Relaxed structures from a DFT study of interstitial C near the interface of SiO2 on 4H-SiC(11-20)

They can include metastable forms and reference structures, such as a clean host or a free molecule. Learned potentials proposed many of the starting structures, and made any amorphous part.

A periodic cell (C81H4O57Si106, charge -1, net moment 1 μB), relaxed in r2SCAN:
248
Lattice="10.6618 0 0 0 10.0772 0 0.455 0.5969 26.1351" pbc="T T T"
C 8.113 2.134 0.522
Si 2.808 0.168 0.607
C 2.835 2.093 0.571
C 4.549 7.097 0.648
C 6.423 9.54 0.605
Si 8.125 0.231 0.709
Si 1.028 2.648 0.749
Si 4.576 5.21 0.714
Si 6.342 7.646 0.655
Si 6.34 2.744 0.762
C 0.936 4.546 0.771
C 6.341 4.615 0.808
Si 9.925 5.371 0.783
C 10.051 7.237 0.759
C 1.087 9.53 0.753
Si 1.171 7.688 0.896
Si 9.026 2.747 2.129
Si 0.127 0.19 2.217
Si 5.452 0.169 2.151
C 0.126 2.074 2.25
Si 3.702 2.685 2.173
C 3.688 4.57 2.235
C 7.269 7.127 2.22
Si 3.721 7.73 2.24
Si 9.046 7.79 2.236
C 3.677 9.634 2.188
C 9.015 9.677 2.231
C 5.467 2.057 2.252
C 9.03 4.638 2.267
Si 1.915 5.179 2.28
Si 7.251 5.243 2.3
C 1.986 7.05 2.376
Si 2.803 0.184 3.739
C 2.797 2.077 3.732
C 8.137 2.106 3.717
C 6.358 9.634 3.72
Si 8.129 0.213 3.755
Si 1.015 2.697 3.784
Si 6.354 2.7 3.776
C 1.019 4.579 3.812
C 6.351 4.59 3.807
Si 4.579 5.217 3.776
Si 9.912 5.231 3.802
C 4.612 7.117 3.77
C 9.916 7.132 3.787
Si 1.037 7.736 3.823
Si 6.38 7.75 3.76
C 1.029 9.627 3.76
Si 0.135 0.185 5.304
Si 5.465 0.184 5.279
C 0.13 2.076 5.318
C 5.465 2.077 5.31
Si 3.686 2.7 5.285
Si 9.018 2.71 5.287
C 3.689 4.59 5.312
C 9.02 4.598 5.328
Si 1.914 5.22 5.334
Si 7.243 5.225 5.33
C 1.923 7.116 5.349
C 7.253 7.122 5.307
Si 3.7 7.741 5.304
Si 9.025 7.751 5.316
C 3.689 9.63 5.287
C 9.014 9.642 5.298
Si 2.799 0.184 6.834
Si 8.128 0.189 6.839
C 2.796 2.079 6.827
C 8.127 2.084 6.832
C 4.585 7.118 6.839
Si 6.359 7.744 6.841
C 1.021 9.633 6.847
C 6.351 9.633 6.828
Si 1.018 2.703 6.857
Si 6.349 2.703 6.851
C 1.024 4.592 6.868
C 6.354 4.593 6.861
Si 4.579 5.222 6.851
Si 9.911 5.226 6.859
C 9.914 7.123 6.854
Si 1.03 7.744 6.871
C 5.459 2.079 8.389
C 10.789 2.082 8.399
Si 3.68 2.701 8.373
Si 9.013 2.706 8.382
C 3.69 4.59 8.386
C 9.021 4.595 8.389
Si 1.915 5.223 8.404
Si 7.245 5.225 8.393
C 1.918 7.12 8.403
C 7.249 7.12 8.377
Si 3.694 7.741 8.377
Si 9.024 7.746 8.389
C 3.684 9.629 8.375
C 9.013 9.635 8.379
Si 5.46 10.261 8.376
Si 10.791 10.265 8.39
C 2.787 2.074 9.899
C 8.119 2.082 9.919
Si 1.012 2.706 9.948
Si 6.342 2.702 9.937
C 1.029 4.594 9.942
C 6.358 4.591 9.929
Si 4.582 5.22 9.926
Si 9.915 5.226 9.924
C 4.588 7.114 9.899
C 9.92 7.121 9.921
Si 1.03 7.746 9.942
Si 6.363 7.743 9.914
C 1.012 9.637 9.93
C 6.344 9.633 9.916
Si 2.79 10.258 9.921
Si 8.122 10.263 9.92
Si 3.667 2.695 11.436
C 7.274 7.12 11.438
Si 3.699 7.729 11.435
C 5.443 2.081 11.478
C 10.772 2.096 11.503
Si 9.002 2.707 11.461
C 3.694 4.578 11.458
C 9.033 4.596 11.453
Si 1.928 5.228 11.484
Si 7.254 5.222 11.462
C 1.924 7.122 11.474
Si 9.047 7.751 11.465
C 3.675 9.619 11.46
C 9.004 9.638 11.455
Si 5.44 10.266 11.46
Si 10.781 10.272 11.479
C 2.734 2.05 12.91
C 4.634 7.054 12.904
C 8.081 2.063 12.989
Si 6.328 2.701 13.041
C 6.374 4.584 13.01
Si 4.591 5.176 13.007
Si 9.951 5.25 12.973
C 9.949 7.132 13.005
Si 1.071 7.76 13.047
Si 6.373 7.751 12.953
C 0.994 9.635 13.008
C 6.303 9.643 12.989
Si 2.758 10.246 13.004
Si 8.083 10.242 12.995
Si 1.018 2.743 13.056
C 1.081 4.641 13.051
Si 3.564 2.605 14.44
Si 8.978 2.748 14.434
Si 3.826 7.697 14.41
C 9.039 4.627 14.473
Si 7.289 5.309 14.487
C 7.258 7.166 14.484
Si 9.014 7.721 14.533
C 3.707 9.538 14.501
C 8.991 9.575 14.474
Si 10.709 10.228 14.524
C 5.353 2.045 14.569
C 10.721 2.053 14.566
C 3.721 4.506 14.583
Si 1.991 5.351 14.618
C 2.056 7.229 14.583
Si 5.441 10.222 14.59
H 8.5 9.948 15.382
H 2.859 2.086 15.626
O 4.744 7.243 15.711
O 6.439 4.993 15.84
O 0.953 5.069 15.834
O 6.193 9.447 15.832
O 3.091 9.489 15.84
O 5.449 2.697 15.886
Si 10.011 5.341 15.921
O 9.693 6.945 15.85
O 0.593 9.504 15.863
O 8.459 2.352 15.953
O 0.348 2.472 15.957
Si 4.982 4.297 15.985
Si 6.275 7.794 15.953
Si 1.798 8.43 16.11
Si 9.701 2.832 16.92
O 9.579 4.446 17.209
O 4.337 4.656 17.398
O 6.908 7.382 17.381
O 1.714 7.732 17.524
O 9.768 2.088 18.304
O 10.517 8.807 18.686
Si 6.773 8.048 18.87
O 5.228 8.498 18.887
Si 4.492 4.434 18.984
O 7.889 9.211 18.989
Si 1.192 7.957 19.202
O 3.847 3.027 19.36
O 6.055 4.435 19.362
O 1.294 6.351 19.645
O 2.603 8.66 19.627
O 4.17 0.57 19.687
Si 9.35 9.242 19.734
Si 9.298 2.153 19.847
O 3.741 5.581 19.802
Si 4.103 9.058 19.897
O 7.777 2.63 19.979
O 7.064 7.11 20.145
O 1.753 1.83 20.275
Si 3.373 1.81 20.277
O 9.465 0.664 20.356
Si 6.869 3.788 20.6
O 10.21 3.157 20.714
Si 2.373 5.747 20.675
O 0.57 8.212 21.004
O 1.834 4.325 21.247
C 9.899 8.316 21.192
Si 1.043 2.917 21.254
O 7.717 4.94 21.331
O 4.521 8.627 21.405
Si 7.092 6.404 21.599
O 5.872 3.227 21.72
O 3.709 1.892 21.861
O 2.91 6.588 21.978
O 5.569 6.332 22.17
Si 4.302 7.335 22.351
Si 5.045 2.241 22.668
O 7.995 7.089 22.746
O 1.028 2.315 22.773
Si 9.049 8.342 22.784
O 5.917 0.933 22.985
O 8.06 9.604 23.137
Si 7.223 0.661 23.902
O 8.088 2.043 23.935
O 4.333 7.861 23.889
O 10.117 8.21 24.024
O 4.617 2.952 24.051
Si 0.876 3.145 24.139
O 10.059 3.795 24.051
O 2.25 4.025 24.324
O 7.603 4.578 24.432
Si 8.658 3.321 24.735
Si 3.663 3.684 25.106
Si 3.945 8.348 25.359
Si 10.304 8.975 25.411
O 6.49 10.483 25.37
O 4.316 5.119 25.537
Si 7.773 5.816 25.495
O 7.452 7.436 25.473
O 0.976 9.951 25.528
O 3.869 9.99 25.472
O 9.17 10.129 25.538
O 0.777 2.463 25.617
H 6.028 2.89 25.74
O 9.381 5.668 25.685
O 2.465 7.743 25.723
H 1.915 5.542 26.034

A periodic cell (C81H4O57Si106), relaxed in r2SCAN:
248
Lattice="10.6618 0 0 0 10.0772 0 0.455 0.5969 26.1351" pbc="T T T"
C 8.12 2.136 0.526
Si 2.817 0.185 0.634
C 2.839 2.101 0.585
C 6.436 9.536 0.616
Si 8.133 0.233 0.722
Si 4.584 5.21 0.722
C 4.567 7.1 0.665
Si 6.359 7.641 0.66
Si 1.032 2.651 0.757
Si 6.343 2.742 0.767
C 0.944 4.548 0.778
C 6.348 4.614 0.818
Si 9.934 5.371 0.794
C 10.071 7.24 0.764
C 1.104 9.535 0.771
Si 1.198 7.69 0.895
Si 9.03 2.746 2.139
Si 0.135 0.189 2.231
Si 5.457 0.165 2.16
Si 3.706 2.686 2.185
C 3.693 4.569 2.239
C 7.281 7.122 2.221
Si 9.058 7.786 2.245
C 3.685 9.633 2.202
C 9.024 9.674 2.235
C 0.129 2.072 2.254
C 5.47 2.053 2.254
C 9.036 4.635 2.273
Si 1.92 5.176 2.289
Si 7.258 5.238 2.311
Si 3.731 7.729 2.255
C 1.996 7.046 2.377
C 2.798 2.072 3.737
C 8.137 2.1 3.72
C 6.362 9.627 3.723
Si 2.805 0.18 3.75
Si 8.131 0.207 3.761
Si 1.016 2.692 3.791
Si 6.355 2.693 3.781
C 1.021 4.573 3.818
C 6.353 4.583 3.812
Si 4.582 5.211 3.783
Si 9.914 5.224 3.811
C 4.618 7.111 3.778
C 9.92 7.126 3.792
Si 1.041 7.731 3.827
Si 6.385 7.743 3.764
C 1.032 9.621 3.768
Si 0.132 0.176 5.31
Si 5.463 0.174 5.283
C 0.127 2.067 5.321
C 5.462 2.067 5.311
Si 3.683 2.691 5.291
Si 9.015 2.701 5.293
C 3.686 4.581 5.316
C 9.017 4.588 5.332
Si 1.912 5.21 5.341
Si 7.242 5.215 5.336
C 7.253 7.112 5.31
Si 3.699 7.732 5.309
Si 9.023 7.742 5.321
C 3.688 9.62 5.293
C 9.012 9.633 5.302
C 1.922 7.106 5.351
Si 2.792 0.172 6.835
Si 8.121 0.177 6.841
C 2.789 2.066 6.83
C 8.12 2.071 6.836
C 4.579 7.104 6.841
Si 6.353 7.731 6.841
C 6.345 9.62 6.83
Si 1.011 2.69 6.862
Si 6.343 2.69 6.854
C 1.017 4.579 6.872
C 6.347 4.579 6.864
Si 4.573 5.209 6.855
Si 9.904 5.213 6.865
C 9.908 7.11 6.857
Si 1.022 7.731 6.871
C 1.014 9.62 6.851
C 5.448 2.063 8.39
C 10.777 2.066 8.403
Si 3.67 2.685 8.374
Si 9.002 2.69 8.387
C 3.678 4.573 8.389
C 9.01 4.578 8.393
Si 1.904 5.207 8.407
Si 7.235 5.208 8.395
C 1.907 7.103 8.402
C 7.239 7.103 8.377
Si 3.682 7.725 8.371
Si 9.012 7.73 8.389
C 3.673 9.613 8.374
C 9.002 9.619 8.381
Si 5.449 10.245 8.374
Si 10.779 10.25 8.391
C 2.772 2.055 9.901
C 8.104 2.062 9.926
Si 6.328 2.682 9.938
C 1.013 4.574 9.946
C 6.343 4.571 9.929
Si 4.567 5.199 9.927
Si 9.9 5.205 9.927
C 4.572 7.093 9.892
C 9.903 7.101 9.923
Si 1.012 7.727 9.934
Si 6.347 7.724 9.908
C 0.995 9.619 9.933
C 6.329 9.613 9.915
Si 2.774 10.24 9.912
Si 8.106 10.244 9.918
Si 0.998 2.687 9.952
Si 3.649 2.672 11.436
C 7.255 7.094 11.433
Si 3.676 7.706 11.414
C 3.655 9.596 11.449
C 5.425 2.057 11.482
C 10.753 2.075 11.514
Si 8.983 2.685 11.47
C 3.675 4.553 11.462
C 9.014 4.572 11.459
Si 1.908 5.203 11.484
Si 7.235 5.197 11.459
C 1.901 7.098 11.465
Si 9.024 7.728 11.459
C 8.984 9.615 11.455
Si 5.421 10.243 11.453
Si 10.759 10.253 11.476
C 2.712 2.027 12.913
C 4.614 7.023 12.876
Si 6.35 7.724 12.937
C 8.066 2.037 13.008
Si 6.309 2.672 13.044
C 6.353 4.554 13.007
Si 4.571 5.145 13.009
Si 9.926 5.22 12.979
C 9.915 7.104 13.006
Si 1.03 7.736 13.015
C 0.968 9.613 13.014
C 6.283 9.614 12.984
Si 2.735 10.227 12.98
Si 8.059 10.217 12.989
Si 0.996 2.716 13.069
C 1.058 4.614 13.058
Si 3.786 7.667 14.349
Si 3.541 2.574 14.445
Si 8.954 2.716 14.467
C 9.016 4.596 14.487
Si 7.267 5.272 14.476
C 7.216 7.13 14.48
C 2.018 7.201 14.538
Si 8.974 7.689 14.53
C 3.688 9.51 14.46
C 8.954 9.545 14.475
Si 10.668 10.206 14.521
C 5.331 2.011 14.575
C 10.701 2.025 14.6
C 3.698 4.479 14.607
Si 1.96 5.316 14.614
Si 5.421 10.188 14.578
H 8.456 9.926 15.374
H 2.836 2.056 15.632
O 4.651 7.194 15.67
O 6.424 4.947 15.828
O 0.926 5.06 15.845
O 6.137 9.384 15.833
O 3.036 9.486 15.787
O 5.428 2.651 15.898
Si 9.978 5.31 15.937
O 9.648 6.918 15.859
Si 6.178 7.729 15.915
O 0.529 9.46 15.878
O 8.446 2.314 15.997
O 0.328 2.417 16.008
Si 4.974 4.252 16.002
Si 1.767 8.418 15.975
Si 9.681 2.79 16.972
O 9.572 4.409 17.234
O 6.639 7.223 17.373
O 1.69 7.687 17.402
O 4.428 4.598 17.471
O 9.725 2.075 18.394
Si 7.063 7.917 18.772
C 8.915 8.182 18.773
Si 4.723 4.227 19.01
Si 1.971 7.809 18.98
O 3.577 7.948 19.14
O 5.98 9.105 19.067
O 9.158 9.424 19.131
O 4.226 2.732 19.278
O 6.303 4.235 19.346
O 1.154 9.082 19.596
O 3.739 10.382 19.644
O 1.609 6.479 19.829
Si 4.559 9.029 19.827
Si 9.521 2.246 19.988
O 3.949 5.248 19.975
O 7.05 7.015 20.118
Si 3.424 1.74 20.235
O 1.869 2.146 20.202
Si 10.412 9.508 20.235
O 7.965 2.43 20.341
O 10.36 3.461 20.639
O 10.182 0.949 20.692
Si 7.003 3.673 20.701
Si 2.661 5.73 20.818
Si 1.135 3.098 21.289
O 7.821 4.879 21.374
O 4.79 8.668 21.388
O 1.935 4.475 21.498
O 10.054 8.62 21.508
Si 7.247 6.364 21.586
O 3.802 1.767 21.802
O 5.884 3.252 21.767
O 3.176 6.691 22.012
O 5.799 6.401 22.317
Si 4.556 7.435 22.411
O 8.297 7.086 22.565
Si 5.067 2.215 22.68
O 1.063 2.373 22.75
Si 9.131 8.431 22.813
O 5.968 0.931 22.995
O 8.09 9.619 23.126
Si 7.26 0.677 23.928
O 8.127 2.052 23.938
O 4.471 7.991 23.918
O 4.569 2.913 24.038
O 10.074 3.808 24.049
O 10.179 8.26 24.032
Si 0.893 3.167 24.148
O 2.258 4.05 24.352
O 7.62 4.586 24.434
Si 8.681 3.334 24.753
Si 3.67 3.682 25.122
Si 3.991 8.392 25.391
Si 10.326 8.995 25.446
O 6.516 10.481 25.375
O 4.344 5.113 25.531
Si 7.781 5.811 25.514
O 7.458 7.432 25.455
O 0.989 9.973 25.547
O 3.897 10.029 25.498
O 9.171 10.131 25.539
O 0.787 2.468 25.615
H 6.034 2.897 25.736
O 9.39 5.672 25.693
O 2.502 7.774 25.707
H 1.924 5.546 26.044

A periodic cell (C81H4O57Si106), relaxed in r2SCAN:
248
Lattice="10.6618 0 0 0 10.0772 0 0.455 0.5969 26.1351" pbc="T T T"
C 8.099 2.112 0.526
Si 2.801 0.175 0.646
C 2.818 2.092 0.596
Si 8.116 0.214 0.729
Si 4.569 5.198 0.723
C 4.547 7.089 0.674
C 10.046 7.235 0.745
Si 6.339 7.63 0.694
C 6.417 9.52 0.65
Si 1.015 2.646 0.772
Si 6.327 2.729 0.776
C 0.936 4.542 0.78
C 6.337 4.602 0.82
Si 9.926 5.363 0.786
C 1.086 9.531 0.783
Si 1.169 7.685 0.911
Si 9.018 2.738 2.138
Si 0.123 0.185 2.24
Si 5.446 0.159 2.179
Si 3.694 2.68 2.192
C 3.684 4.563 2.244
C 7.27 7.112 2.239
Si 9.044 7.779 2.24
C 3.674 9.627 2.21
C 9.014 9.666 2.239
C 5.457 2.046 2.264
C 0.115 2.068 2.266
C 9.027 4.63 2.267
Si 1.912 5.172 2.292
Si 7.248 5.23 2.314
Si 3.715 7.723 2.263
C 1.98 7.042 2.385
C 2.789 2.069 3.743
C 8.13 2.097 3.72
C 6.355 9.624 3.734
Si 2.797 0.177 3.757
Si 8.124 0.204 3.764
Si 1.009 2.691 3.797
Si 6.347 2.69 3.786
C 1.015 4.571 3.819
C 6.347 4.579 3.816
Si 4.576 5.208 3.786
Si 9.909 5.221 3.807
C 4.61 7.108 3.782
C 9.914 7.122 3.786
Si 1.033 7.729 3.833
Si 6.377 7.74 3.774
C 1.025 9.619 3.774
Si 0.129 0.177 5.314
Si 5.46 0.175 5.287
C 0.124 2.067 5.326
C 5.459 2.067 5.315
Si 3.681 2.692 5.294
Si 9.013 2.701 5.292
C 3.684 4.581 5.318
C 9.016 4.588 5.33
Si 1.911 5.211 5.341
Si 7.241 5.216 5.336
C 7.252 7.111 5.311
Si 3.696 7.732 5.312
Si 9.022 7.742 5.317
C 3.685 9.621 5.296
C 9.011 9.633 5.301
C 1.92 7.106 5.353
Si 2.794 0.175 6.837
Si 8.123 0.18 6.839
C 2.79 2.069 6.833
C 8.121 2.074 6.834
C 4.583 7.107 6.841
Si 6.357 7.735 6.838
C 6.348 9.623 6.828
Si 1.013 2.694 6.863
Si 6.345 2.694 6.852
C 1.02 4.582 6.871
C 6.35 4.582 6.862
Si 4.576 5.213 6.854
Si 9.908 5.217 6.86
C 9.913 7.113 6.851
Si 1.026 7.735 6.871
C 1.017 9.623 6.852
C 5.453 2.07 8.386
C 10.783 2.072 8.404
Si 3.676 2.692 8.373
Si 9.009 2.697 8.382
C 3.686 4.58 8.39
C 9.018 4.584 8.389
Si 1.912 5.213 8.405
Si 7.243 5.215 8.39
C 1.917 7.109 8.399
C 7.249 7.109 8.366
Si 3.691 7.731 8.372
Si 9.022 7.736 8.382
C 3.68 9.62 8.373
C 9.01 9.624 8.376
Si 5.455 10.253 8.368
Si 10.786 10.256 8.39
C 2.781 2.064 9.901
C 8.115 2.071 9.919
Si 1.008 2.695 9.95
Si 6.339 2.693 9.928
C 1.026 4.582 9.943
C 6.355 4.58 9.924
Si 4.581 5.21 9.925
Si 9.914 5.214 9.92
C 4.587 7.104 9.892
C 9.921 7.109 9.912
Si 1.028 7.735 9.93
Si 6.362 7.734 9.891
C 1.007 9.627 9.93
C 6.341 9.623 9.901
Si 2.784 10.249 9.912
Si 8.117 10.253 9.912
Si 3.662 2.687 11.432
Si 7.254 5.212 11.45
C 7.278 7.107 11.402
Si 3.696 7.719 11.418
Si 9.048 7.739 11.447
C 3.67 9.61 11.447
C 9.001 9.625 11.447
Si 5.435 10.259 11.432
C 5.437 2.072 11.466
C 10.768 2.085 11.511
Si 8.998 2.696 11.46
C 3.692 4.567 11.463
C 9.031 4.584 11.451
Si 1.926 5.215 11.48
C 1.925 7.109 11.458
Si 10.775 10.262 11.473
C 2.73 2.044 12.913
C 4.641 7.043 12.883
Si 6.377 7.744 12.894
C 8.079 2.05 12.99
Si 6.327 2.696 13.018
C 6.373 4.574 13.002
Si 4.593 5.165 13.009
Si 9.949 5.232 12.969
C 9.956 7.115 12.988
Si 1.071 7.746 13.012
C 0.99 9.622 13.007
C 6.298 9.635 12.952
Si 2.75 10.242 12.98
Si 8.078 10.23 12.98
Si 1.012 2.729 13.065
C 1.081 4.626 13.054
Si 3.561 2.608 14.438
Si 8.967 2.729 14.443
C 7.266 7.16 14.403
Si 3.847 7.692 14.379
C 5.347 2.055 14.533
C 9.032 4.608 14.472
Si 7.285 5.305 14.47
C 2.07 7.21 14.541
Si 9.022 7.698 14.507
C 3.703 9.532 14.461
C 8.983 9.555 14.462
Si 5.425 10.247 14.523
Si 10.693 10.213 14.517
C 10.715 2.032 14.588
C 3.727 4.508 14.616
Si 1.989 5.33 14.612
H 8.491 9.927 15.368
H 2.878 2.081 15.635
O 4.777 7.287 15.701
O 6.444 5.022 15.841
O 0.954 5.052 15.835
O 9.698 6.913 15.831
Si 6.313 7.866 15.82
O 3.062 9.487 15.8
O 6.194 9.509 15.764
O 5.5 2.683 15.854
Si 10.004 5.301 15.92
O 0.558 9.458 15.87
O 8.443 2.327 15.961
O 0.332 2.415 16
Si 5.018 4.269 16.008
Si 1.792 8.41 15.981
Si 9.674 2.78 16.951
O 7.16 7.566 17.139
O 9.596 4.399 17.217
O 1.696 7.625 17.384
O 4.476 4.536 17.496
O 9.662 2.006 18.338
Si 7.375 8.033 18.659
O 8.72 8.931 18.916
Si 1.81 7.733 18.994
Si 4.682 4.199 19.058
O 5.993 8.771 19.102
O 3.365 8.068 19.245
O 4.037 2.773 19.383
O 6.253 4.218 19.452
O 0.695 8.797 19.492
C 7.822 6.558 19.696
O 1.556 6.369 19.843
O 4.111 10.377 19.81
Si 9.403 2.035 19.929
Si 4.601 8.86 19.904
O 3.949 5.315 19.951
Si 9.878 9.143 20.048
Si 3.423 1.629 20.326
O 1.811 1.775 20.267
O 7.861 2.331 20.267
O 9.815 0.602 20.513
O 10.31 3.14 20.672
Si 6.949 3.551 20.759
Si 2.609 5.595 20.81
O 7.122 6.883 20.774
Si 1.11 2.842 21.277
O 1.933 4.233 21.326
O 4.809 8.342 21.42
O 9.58 8.301 21.398
O 5.764 3.087 21.727
O 7.775 4.576 21.699
O 3.668 1.71 21.925
O 3.109 6.454 22.1
Si 7.238 6.001 22.176
Si 4.488 7.205 22.517
Si 4.984 2.122 22.737
O 5.711 6.127 22.693
O 1.029 2.251 22.795
Si 9.002 8.274 22.898
O 5.882 0.834 23.041
O 8.293 6.813 23.083
O 7.944 9.452 23.204
O 8.056 1.978 23.937
O 4.368 7.945 23.936
Si 7.188 0.594 23.961
O 10.029 3.727 24.032
O 10.226 8.349 23.957
O 4.572 2.891 24.082
Si 0.86 3.106 24.153
O 2.229 3.998 24.329
O 7.59 4.543 24.461
Si 8.638 3.263 24.747
Si 3.639 3.666 25.132
Si 3.952 8.376 25.413
Si 10.324 9.006 25.421
O 6.466 10.454 25.422
O 4.307 5.102 25.539
Si 7.785 5.799 25.522
O 7.457 7.424 25.512
O 3.866 10.014 25.506
O 9.143 10.114 25.537
O 0.756 2.461 25.643
O 0.975 9.989 25.558
O 9.394 5.645 25.678
O 2.465 7.761 25.728
H 6.014 2.882 25.751
H 1.917 5.534 26.044

A periodic cell (C81H4O57Si106), relaxed in r2SCAN:
248
Lattice="10.6618 0 0 0 10.0772 0 0.455 0.5969 26.1351" pbc="T T T"
C 8.078 2.143 0.524
Si 2.784 0.179 0.613
C 2.803 2.103 0.577
C 6.392 9.547 0.623
Si 8.091 0.244 0.728
Si 4.549 5.215 0.715
C 4.528 7.104 0.651
Si 6.319 7.649 0.656
Si 0.997 2.657 0.762
Si 6.305 2.752 0.767
C 0.91 4.554 0.777
C 6.313 4.622 0.817
Si 9.9 5.377 0.796
C 10.038 7.243 0.792
C 1.068 9.537 0.764
Si 1.162 7.692 0.899
Si 8.998 2.755 2.137
Si 0.105 0.196 2.227
Si 5.424 0.173 2.164
Si 3.675 2.692 2.178
C 3.664 4.575 2.234
C 7.249 7.132 2.217
Si 3.701 7.736 2.245
C 3.653 9.64 2.19
C 8.992 9.684 2.236
C 0.097 2.079 2.256
C 5.439 2.061 2.253
C 9.004 4.643 2.273
Si 1.891 5.184 2.285
Si 7.227 5.248 2.307
Si 9.025 7.795 2.256
C 1.969 7.053 2.377
Si 2.779 0.189 3.742
C 2.771 2.082 3.733
C 8.11 2.111 3.718
C 6.335 9.638 3.723
Si 8.105 0.219 3.762
Si 0.99 2.703 3.788
Si 6.329 2.705 3.778
C 0.995 4.583 3.814
C 6.327 4.595 3.809
Si 4.557 5.222 3.776
Si 9.889 5.235 3.808
C 4.593 7.121 3.769
C 9.895 7.136 3.796
Si 1.016 7.741 3.824
Si 6.358 7.755 3.761
C 1.006 9.631 3.763
Si 0.112 0.189 5.305
Si 5.442 0.188 5.281
C 0.106 2.08 5.319
C 5.441 2.081 5.309
Si 3.663 2.704 5.285
Si 8.995 2.715 5.288
C 3.667 4.594 5.31
C 8.997 4.6 5.329
Si 1.893 5.224 5.333
Si 7.222 5.229 5.331
C 1.903 7.119 5.344
C 7.234 7.125 5.304
Si 3.68 7.745 5.301
Si 9.004 7.755 5.321
C 3.667 9.634 5.285
C 8.992 9.646 5.299
Si 2.777 0.187 6.828
Si 8.106 0.193 6.837
C 2.774 2.082 6.825
C 8.104 2.086 6.831
Si 6.327 2.707 6.848
Si 4.559 5.225 6.846
C 4.566 7.12 6.833
Si 6.339 7.747 6.836
C 1 9.635 6.844
C 6.33 9.636 6.825
Si 0.996 2.706 6.855
C 1.002 4.594 6.864
C 6.332 4.595 6.859
Si 9.89 5.229 6.857
C 9.895 7.126 6.852
Si 1.009 7.747 6.863
Si 10.77 0.191 8.383
C 5.438 2.082 8.385
C 10.767 2.084 8.397
Si 3.66 2.704 8.366
Si 8.992 2.709 8.378
C 3.67 4.592 8.38
C 9.001 4.596 8.385
Si 1.895 5.225 8.395
Si 7.226 5.227 8.388
C 1.9 7.121 8.389
C 7.231 7.122 8.37
Si 3.675 7.743 8.365
Si 9.005 7.749 8.382
C 3.664 9.631 8.366
C 8.993 9.637 8.374
Si 5.44 10.264 8.369
C 2.766 2.075 9.894
C 8.099 2.083 9.916
Si 0.993 2.707 9.941
Si 6.323 2.705 9.929
C 1.009 4.594 9.933
C 6.34 4.593 9.925
Si 4.564 5.221 9.915
Si 9.897 5.227 9.915
C 4.572 7.114 9.886
C 9.903 7.122 9.913
Si 1.012 7.747 9.919
Si 6.346 7.745 9.903
C 0.992 9.639 9.923
C 6.326 9.635 9.908
Si 2.771 10.26 9.905
Si 8.102 10.265 9.911
Si 3.648 2.696 11.425
C 3.676 4.578 11.449
C 9.014 4.596 11.446
C 1.909 7.12 11.442
C 7.262 7.12 11.428
Si 3.684 7.729 11.411
Si 9.03 7.752 11.449
C 3.658 9.619 11.44
C 8.987 9.639 11.446
Si 5.423 10.268 11.445
C 5.424 2.083 11.472
C 10.752 2.097 11.502
Si 8.983 2.709 11.453
Si 1.909 5.226 11.466
Si 7.238 5.224 11.454
Si 10.762 10.275 11.466
C 2.715 2.05 12.904
C 4.634 7.049 12.876
Si 6.366 7.755 12.936
C 8.064 2.064 12.984
Si 6.311 2.703 13.029
C 1.06 4.636 13.037
C 6.359 4.585 13.008
Si 4.579 5.173 12.991
Si 9.93 5.248 12.96
C 9.932 7.131 12.993
Si 1.051 7.76 12.989
C 0.978 9.636 13.001
C 6.288 9.645 12.976
Si 2.744 10.249 12.973
Si 8.065 10.245 12.979
Si 0.998 2.739 13.053
Si 3.546 2.608 14.429
Si 8.955 2.747 14.43
Si 3.835 7.694 14.364
C 9.018 4.628 14.467
Si 7.266 5.314 14.485
C 2.057 7.217 14.49
C 7.24 7.174 14.484
Si 8.998 7.721 14.518
C 3.703 9.536 14.454
C 8.967 9.575 14.462
Si 10.681 10.226 14.512
C 10.7 2.048 14.581
C 5.335 2.053 14.556
C 3.704 4.512 14.575
Si 1.973 5.341 14.582
Si 5.428 10.235 14.566
H 8.473 9.951 15.367
H 2.847 2.097 15.623
O 4.724 7.268 15.703
O 6.413 5.02 15.848
O 0.939 5.074 15.809
O 9.677 6.944 15.846
O 3.037 9.494 15.775
O 6.17 9.472 15.824
O 5.447 2.706 15.87
Si 9.996 5.336 15.902
Si 6.256 7.823 15.944
Si 1.778 8.401 15.92
O 0.542 9.451 15.857
O 8.422 2.364 15.952
O 0.312 2.451 15.989
Si 4.964 4.299 15.976
Si 9.655 2.835 16.928
O 9.577 4.453 17.209
O 1.739 7.525 17.263
O 4.326 4.627 17.409
O 6.867 7.465 17.404
O 9.644 2.099 18.328
O 8.602 8.838 18.84
Si 1.771 7.812 18.85
Si 7.136 8.129 18.863
Si 4.516 4.287 18.968
O 0.665 8.998 19.03
O 3.343 8.051 19.148
O 5.866 9.1 19.136
O 3.968 2.818 19.267
O 6.083 4.33 19.342
O 3.686 10.444 19.622
O 1.395 6.53 19.777
Si 4.406 9.045 19.835
Si 9.895 9.208 19.766
Si 9.263 2.105 19.892
O 3.706 5.326 19.871
O 7.714 2.444 20.143
O 7.194 7.098 20.098
Si 3.268 1.76 20.236
O 1.677 2.014 20.239
O 9.622 0.614 20.357
Si 6.84 3.704 20.631
O 10.11 3.171 20.752
Si 2.428 5.738 20.763
Si 0.953 3.001 21.296
O 7.72 4.876 21.291
O 1.665 4.447 21.353
O 4.584 8.654 21.391
Si 7.165 6.367 21.538
C 10.206 8.532 21.494
O 5.78 3.273 21.748
O 3.688 1.816 21.794
O 0.728 8.412 21.788
O 3.025 6.594 22.003
O 5.668 6.394 22.155
Si 4.394 7.38 22.369
O 8.161 7.03 22.619
Si 4.969 2.236 22.662
O 0.999 2.334 22.781
Si 8.984 8.381 22.923
O 5.871 0.951 22.986
O 7.94 9.579 23.186
Si 7.15 0.696 23.939
O 8.052 2.049 23.93
O 4.383 7.904 23.897
O 4.511 2.929 24.034
O 10.019 3.796 24.049
O 10.019 8.176 24.143
Si 0.839 3.16 24.16
O 2.202 4.052 24.337
O 7.577 4.591 24.432
Si 8.623 3.327 24.747
Si 3.616 3.694 25.119
Si 3.935 8.366 25.368
O 6.442 10.518 25.399
O 4.298 5.121 25.528
Si 7.747 5.815 25.512
O 7.415 7.435 25.453
Si 10.27 8.993 25.486
O 0.942 9.962 25.543
O 3.844 10.006 25.472
O 9.134 10.149 25.55
O 0.743 2.471 25.628
H 5.993 2.918 25.735
O 9.355 5.676 25.695
O 2.451 7.758 25.711
H 1.886 5.551 26.04
